Relaxed structures: Pnma SrRuO3(100) on P42/mnm SnO2(100)

1 cell of SrRuO3(100) on 3 of SnO2(100), with [001] along [01-1]; the film is strained by +4.6% and −0.1% in the plane and −2.5% along its normal. The learned potential PET-MAD placed the film on the substrate, for up to three pairs of terminations. DFT then relaxed up to 6 Å on each side of the interface, with the rest of the substrate held and the rest of the film rigid, and the same atoms of each slab alone.

The interface (78 O, 10 Ru, 24 Sn and 10 Sr atoms), relaxed in r2SCAN+rVV10:
122
Lattice="3.2048 4.7519 0 -6.4097 4.7519 0 0 0 46.08" pbc="T T F"
O -0.001 1.725 6.598
O -3.206 6.477 6.598
O -0.001 6.477 6.598
Sn -1.603 2.321 7.632
Sn -4.808 7.073 7.632
Sn -1.603 7.073 7.632
O -3.205 3.425 8.491
O 0 3.425 8.491
O -3.205 8.177 8.491
O -4.809 5.725 9.149
O -1.604 5.725 9.149
O 1.601 5.725 9.149
Sn -0.001 0.005 10.034
Sn -3.206 4.757 10.034
Sn -0.001 4.757 10.034
O -4.809 3.822 10.941
O -1.604 3.822 10.941
O 1.601 3.822 10.941
O 0 1.451 11.493
O -3.205 6.203 11.493
O 0 6.203 11.493
Sn -1.602 2.376 12.406
Sn 1.602 2.376 12.406
Sn -1.602 7.128 12.406
O -3.205 3.299 13.329
O 0 3.3 13.329
O -3.205 8.052 13.329
O -4.807 5.676 13.858
O -1.602 5.676 13.858
O 1.602 5.676 13.858
Sn 0 0 14.782
Sn -3.205 4.752 14.782
Sn 0 4.752 14.782
O -4.807 3.828 15.705
O -1.602 3.828 15.705
O 1.602 3.828 15.705
O 0 1.452 16.234
O -3.205 6.204 16.234
O 0 6.204 16.234
Sn -1.602 2.376 17.158
Sn 1.602 2.376 17.158
Sn -1.602 7.128 17.158
O -3.205 3.299 18.081
O 0 3.3 18.081
O -3.205 8.052 18.081
O -4.807 5.676 18.61
O -1.602 5.676 18.61
O 1.602 5.676 18.61
Sn 0 0 19.534
Sn -3.205 4.752 19.534
Sn 0 4.752 19.534
O -4.814 3.84 20.442
O 1.61 3.82 20.447
O -1.597 3.837 20.456
O 0.001 1.434 21.024
O -3.208 6.208 21.011
O 0.021 6.227 20.975
Sn -1.596 2.407 21.949
Sn 1.598 2.388 21.92
Sn -1.583 7.159 21.881
O 0.032 3.343 22.818
O -3.22 3.395 22.773
O -3.198 8.064 22.865
O 1.581 5.68 23.379
O -1.552 5.806 23.373
O -4.798 5.758 23.482
Sn -3.142 4.818 24.274
Sn -0.023 4.81 24.315
Sn -3.206 9.482 24.305
O -1.599 3.758 24.978
O 1.49 3.858 25.384
O -4.723 3.969 25.373
O -0.332 1.25 25.849
O -2.767 6.135 25.902
O 0.022 5.94 26.334
Ru -1.716 7.378 26.933
Ru 1.715 5.03 27.012
Sr -4.789 6.357 27.163
Sr -1.585 3.895 27.281
O -3.279 8.437 27.472
O -3.893 3.938 28.179
O -0.951 1.6 28.413
O 0.629 4.005 28.437
O -2.02 6.159 28.545
O -4.674 6.395 29.709
Ru -0.028 2.682 29.791
Ru -3.175 5.031 29.758
Sr 0.056 6.236 29.881
Sr -3.237 8.566 29.862
O -1.739 3.682 29.978
O -0.641 1.238 31.035
O -4.249 3.885 30.998
O 0.659 3.871 31.258
O -2.345 6.033 31.307
Sr -4.78 6.247 32.397
Ru 1.641 5.075 32.517
O 0.215 6.525 32.498
Ru -1.564 7.451 32.517
O -3.344 8.376 32.537
Sr -1.554 3.902 32.638
O -0.486 1.512 33.708
O -4.059 4.161 33.708
O 0.748 4.161 34.023
O -2.088 6.264 34.023
Sr -3.156 8.654 35.093
Ru 0.038 2.699 35.214
O -1.741 3.624 35.194
Ru -3.167 5.075 35.214
O -4.592 6.525 35.233
Sr 0.027 6.247 35.334
O -0.672 1.236 36.404
O -4.245 3.885 36.404
O 0.562 3.885 36.72
O -2.275 5.988 36.72
Sr -4.78 6.247 37.79
Ru 1.641 5.075 37.91
O 0.215 6.525 37.891
Ru -1.564 7.451 37.91
O -3.344 8.376 37.93
Sr -1.554 3.902 38.031
O -4.059 4.161 39.101
O 0.748 4.161 39.416

The strained slab of Pnma SrRuO3(100) alone (30 O, 10 Ru and 10 Sr atoms), relaxed in r2SCAN+rVV10:
50
Lattice="3.2048 4.7519 0 -6.4097 4.7519 0 0 0 26.88" pbc="T T F"
O -0.617 1.703 6.828
O -2.443 6.139 6.978
Ru 1.689 5.28 7.887
O -3.316 8.587 7.945
Sr -1.634 3.945 8.033
Sr -4.785 6.429 8.008
O 0.126 6.549 8.03
Ru -1.643 7.456 7.954
O -4 4.273 9.083
O 0.647 3.984 9.219
O -0.669 1.472 9.489
O -2.168 6.396 9.669
Sr -3.208 8.732 10.613
Ru 0.02 2.769 10.726
O -1.746 3.734 10.704
Ru -3.173 5.138 10.739
Sr 0.093 6.281 10.74
O -4.617 6.567 10.724
O -4.25 3.904 11.896
O -0.595 1.383 12.024
O 0.643 4.066 12.133
O -2.318 6.016 12.313
Sr -4.771 6.312 13.319
Ru 1.649 5.14 13.44
O 0.224 6.59 13.42
Ru -1.556 7.516 13.44
O -3.335 8.441 13.46
Sr -1.545 3.967 13.56
O -0.477 1.577 14.63
O -4.05 4.226 14.63
O 0.757 4.226 14.946
O -2.08 6.329 14.946
Sr -3.147 8.719 16.016
Ru 0.047 2.764 16.137
O -1.733 3.689 16.117
Ru -3.158 5.14 16.137
O -4.583 6.59 16.156
Sr 0.036 6.312 16.257
O -0.664 1.301 17.327
O -4.236 3.95 17.327
O 0.571 3.95 17.642
O -2.266 6.053 17.642
Sr -4.771 6.312 18.712
Ru 1.649 5.14 18.833
O 0.224 6.59 18.813
Ru -1.556 7.516 18.833
O -3.335 8.441 18.853
Sr -1.545 3.967 18.953
O -4.05 4.226 20.023
O 0.757 4.226 20.339

The strained slab of Pnma SrRuO3(100) alone (30 O, 10 Ru and 10 Sr atoms), relaxed in r2SCAN+rVV10:
50
Lattice="3.2048 4.7519 0 -6.4097 4.7519 0 0 0 26.88" pbc="T T F"
O 0.827 1.524 6.939
O -2.548 3.985 6.993
Sr -1.451 1.8 7.972
Ru 1.639 2.808 7.954
O -2.993 6.658 8.01
O -0.044 3.939 8.085
Sr -4.781 4.138 8.107
Ru -1.665 5.162 8.068
O 2.458 4.352 9.081
O -0.519 6.535 9.068
O 1.07 1.668 9.646
O -2.375 4.407 9.704
Sr 0.051 4.072 10.629
Ru 0.049 0.469 10.737
O -1.408 1.899 10.689
Ru -3.166 2.85 10.692
O -4.921 3.816 10.713
Sr -3.153 6.47 10.854
O 2.181 4.004 11.9
O -0.692 6.138 11.868
O 0.893 1.366 12.307
O -2.626 3.996 12.296
Sr -1.593 1.633 13.319
Ru 1.623 2.837 13.44
Ru -1.582 5.213 13.44
O -3.008 6.663 13.42
O -0.157 3.762 13.46
Sr -4.777 4.04 13.56
O 2.333 4.299 14.63
O -0.504 6.402 14.63
O 1.098 1.65 14.946
O -2.474 4.299 14.946
Sr 0.031 4.04 16.016
Ru 0.02 0.461 16.137
Ru -3.185 2.836 16.137
O -4.964 3.762 16.117
O -1.405 1.911 16.156
Sr -3.195 6.385 16.257
O 2.147 4.023 17.327
O -0.69 6.126 17.327
O 0.912 1.374 17.642
O -2.661 4.023 17.642
Sr -1.593 1.633 18.712
Ru 1.623 2.837 18.833
Ru -1.582 5.213 18.833
O -3.008 6.663 18.813
O -0.157 3.762 18.853
Sr -4.777 4.04 18.953
O 2.333 4.299 20.023
O -0.504 6.402 20.023

The interface (78 O, 10 Ru, 24 Sn and 10 Sr atoms), relaxed in r2SCAN+rVV10:
122
Lattice="3.2048 4.7519 0 -6.4097 4.7519 0 0 0 48" pbc="T T F"
O -0.001 1.725 7.167
O -3.206 6.477 7.167
O -0.001 6.477 7.167
Sn -1.603 2.321 8.201
Sn -4.808 7.073 8.201
Sn -1.603 7.073 8.201
O -3.205 3.425 9.06
O 0 3.425 9.06
O -3.205 8.177 9.06
O -4.809 5.725 9.718
O -1.604 5.725 9.718
O 1.601 5.725 9.718
Sn -0.001 0.005 10.603
Sn -3.206 4.757 10.603
Sn -0.001 4.757 10.603
O -4.809 3.822 11.511
O -1.604 3.822 11.511
O 1.601 3.822 11.511
O 0 1.451 12.062
O -3.205 6.203 12.062
O 0 6.203 12.062
Sn -1.602 2.376 12.975
Sn 1.602 2.376 12.975
Sn -1.602 7.128 12.975
O -3.205 3.299 13.899
O 0 3.3 13.899
O -3.205 8.052 13.899
O -4.807 5.676 14.427
O -1.602 5.676 14.427
O 1.602 5.676 14.427
Sn 0 0 15.351
Sn -3.205 4.752 15.351
Sn 0 4.752 15.351
O -4.807 3.828 16.275
O -1.602 3.828 16.275
O 1.602 3.828 16.275
O 0 1.452 16.803
O -3.205 6.204 16.803
O 0 6.204 16.803
Sn -1.602 2.376 17.727
Sn 1.602 2.376 17.727
Sn -1.602 7.128 17.727
O -3.205 3.299 18.651
O 0 3.3 18.651
O -3.205 8.052 18.651
O -4.807 5.676 19.18
O -1.602 5.676 19.18
O 1.602 5.676 19.18
Sn 0 0 20.103
Sn -3.205 4.752 20.103
Sn 0 4.752 20.103
O -4.804 3.833 21.025
O 1.595 3.832 21.023
O -1.599 3.863 21.071
O -3.179 6.254 21.46
O -0.066 1.463 21.569
O 0.045 6.199 21.57
Sn -4.812 7.09 22.39
Sn -1.575 7.074 22.456
Sn -1.633 2.45 22.559
O -3.195 7.954 23.361
O -3.279 3.282 23.475
O 0.051 3.255 23.481
O -4.732 5.513 23.645
O -1.636 5.624 23.929
O 1.602 5.726 24.024
Sn -6.37 4.742 24.611
Sn -0.009 4.682 24.948
Sn -3.249 4.888 24.993
O -1.985 3.497 25.779
O 1.958 3.746 25.808
O -5.152 5.289 26.097
O -2.728 5.933 26.757
Ru -1.185 4.529 27.289
Ru -4.513 6.973 27.266
Sr -1.297 1.087 27.512
O 0.112 3.077 27.581
O -2.378 3.496 28.547
O -4.95 5.697 28.648
O -3.882 8.35 28.62
O -0.335 5.613 28.751
Sr -2.766 5.812 29.848
Ru -2.856 2.303 29.943
Ru -5.984 4.624 29.924
O -1.037 1.33 29.995
Sr 0.409 3.465 30.088
O -1.436 7.935 30.082
O -2.124 3.727 31.174
O -4.947 5.767 31.233
O -3.755 8.447 31.45
O -0.173 5.802 31.483
Sr -4.413 3.451 32.568
O 0.206 3.173 32.669
Ru -1.219 4.623 32.688
O -2.644 6.074 32.708
Ru -4.424 6.999 32.688
Sr -1.23 1.043 32.809
O -2.297 3.433 33.879
O -5.134 5.537 33.879
O -0.327 5.537 34.194
O -3.9 8.185 34.194
Sr -2.832 5.795 35.264
O -1.042 1.322 35.365
Ru -2.821 2.247 35.385
Ru -6.026 4.623 35.385
O -1.396 7.925 35.404
Sr 0.394 3.451 35.505
O -2.111 3.71 36.575
O -4.948 5.813 36.575
O -0.141 5.813 36.891
O -3.713 8.461 36.891
Sr -4.413 3.451 37.961
O 0.206 3.173 38.061
Ru -1.219 4.623 38.081
O -2.644 6.074 38.101
Ru -4.424 6.999 38.081
Sr -1.23 1.043 38.202
O -2.297 3.433 39.272
O -5.134 5.537 39.272
O -0.327 5.537 39.587
O -3.9 8.185 39.587
Sr -2.832 5.795 40.657

The strained slab of Pnma SrRuO3(100) alone (30 O, 10 Ru and 10 Sr atoms), relaxed in r2SCAN+rVV10:
50
Lattice="3.2048 4.7519 0 -6.4097 4.7519 0 0 0 26.88" pbc="T T F"
Sr -1.213 1.084 6.886
O 0.156 3.106 6.956
O -2.734 5.913 6.993
Ru -1.4 4.545 7.152
Ru -4.414 6.866 7.167
O -2.453 3.149 7.704
O -5.285 5.36 7.741
O -3.898 8.436 8
O -0.136 5.558 8.063
O -1.052 1.299 9.424
Ru -2.88 2.221 9.386
Ru -6.028 4.578 9.391
O -1.419 7.927 9.508
Sr 0.386 3.457 9.606
Sr -2.769 5.835 9.568
O -2.106 3.696 10.581
O -4.974 5.817 10.613
O -0.196 5.759 10.944
O -3.765 8.4 10.953
Sr -4.444 3.407 12.041
O 0.176 3.129 12.142
Ru -1.249 4.58 12.162
O -2.675 6.03 12.182
Ru -4.454 6.956 12.162
Sr -1.26 1 12.282
O -2.328 3.39 13.352
O -5.165 5.493 13.352
O -0.357 5.493 13.668
O -3.93 8.142 13.668
Sr -2.862 5.752 14.738
O -1.072 1.278 14.839
Ru -2.852 2.204 14.858
Ru -6.056 4.58 14.858
O -1.426 7.881 14.878
Sr 0.364 3.408 14.979
O -2.141 3.666 16.049
O -4.978 5.769 16.049
O -0.171 5.77 16.364
O -3.744 8.418 16.364
Sr -4.444 3.407 17.434
O 0.176 3.129 17.535
Ru -1.249 4.58 17.555
O -2.675 6.03 17.575
Ru -4.454 6.956 17.555
Sr -1.26 1 17.675
O -2.328 3.39 18.745
O -5.165 5.493 18.745
O -0.357 5.493 19.061
O -3.93 8.142 19.061
Sr -2.862 5.752 20.131
